Relaxed surfaces of La2FeC (Immm)

Miller indices refer to the conventional cell with roughly a = 3.7 Å, b = 3.7 Å, c = 14.5 Å. A slab's termination, or an adsorbate's site, needn't be the most stable one. Unless it was free, the lattice is the bulk crystal's, which may come from another functional.

A (001) slab (4 C, 4 Fe and 8 La atoms), relaxed in r2SCAN+rVV10:
16
Lattice="3.7041 0 0 0 7.5055 0 0 0 26.5467" pbc="T T F"
La 0 0.069 7.86
La 0 3.822 7.86
C 1.852 0.069 9.599
Fe 1.852 1.946 9.609
C 1.852 3.822 9.599
Fe 1.852 5.699 9.609
La 0 0.065 11.422
La 0 3.817 11.422
La 1.852 1.886 15.125
La 1.852 5.639 15.125
Fe 0 0.004 16.938
C 0 1.882 16.947
Fe 0 3.757 16.938
C 0 5.635 16.947
La 1.852 1.881 18.686
La 1.852 5.634 18.686
